Al4GaP3Se3 (Pmm2)

This crystal was derived from Ga5P3Se3 (Pmm2; itself a constructed crystal) by replacing 80% of the Ga by Al in an ordered pattern.

How was it computed?
The geometry is from HSE06 (our DFT code, 420 eV cutoff) under symmetry constraints. Values from r2SCAN (our DFT code), the machine-learned potential MACE-MPA-0 and rSCAN (GPAW) follow a separate relaxation.

Computing times, on virtual CPUs of a shared AMD EPYC server
Method | k-points | One run
HSE06 (our DFT code) | 6×2×4 | 98 s on 2 CPUs
r2SCAN (our DFT code) | 7×3×5 | 70 s on 1 CPU
rSCAN (GPAW) | 7×3×5 | not given
HSEsol (our DFT code) | 4×2×3 | 85 s on 1 CPU
MACE-MPA-0 | n/a | under 1 s on 1 CPU
One run is the wall time to compute the 11-atom cell from scratch, at fixed geometry with those k-points, plus any analysis of its bands, orbitals and charges, which differs between methods. Semilocal runs correct the energies, forces and stresses of HSE06 (our DFT code) and HSEsol (our DFT code) for a coarse k-mesh, and a single run's time leaves them out.

The formation energy's elemental references include orthorhombic P.

What does the calculation predict?
Property | HSE06 | r2SCAN | MACE-MPA-0 | rSCAN
Band gap (eV) | 1.79 | 1.36 | n/a | 1.35
Formation energy (eV/atom) | −0.805 | −0.820 | −0.686 | −0.833
Volume per atom (Å³) | 22.51 | 22.47 | 22.91 | 22.47
Bulk modulus (GPa) | n/a | n/a | 56 | n/a
Harmonic-mean electron mass (m_e) | n/a | 0.414 | n/a | n/a
Harmonic-mean hole mass (m_e) | n/a | 0.83 | n/a | n/a

In HSE06 the gap is indirect. LDA in the program GPAW disagrees on the band gap, giving 0.89 eV.

What is known of its stability?
At 0 K, HSE06 finds no imaginary vibration at the zone centre. Its HSE06 energy of mixing from Ga5P3Se3 and Al5P3Se3 in the Pmm2 structure is −9 meV/atom.

Where are the atoms?
The crystal is orthorhombic (Pmm2). Its primitive cell in extended XYZ format, in Å:
11
Lattice="3.863 0 0 0 11.589 0 0 0 5.5304" pbc="T T T"
P 1.932 0 4.153
P 0 1.946 1.381
P 0 9.643 1.381
Ga 0 0 0.006
Al 0 3.913 0.032
Al 0 7.676 0.032
Al 1.932 1.9 2.753
Al 1.932 9.689 2.753
Se 0 5.794 1.392
Se 1.932 3.924 4.066
Se 1.932 7.665 4.066

Ga has 4 P at 2.38 Å.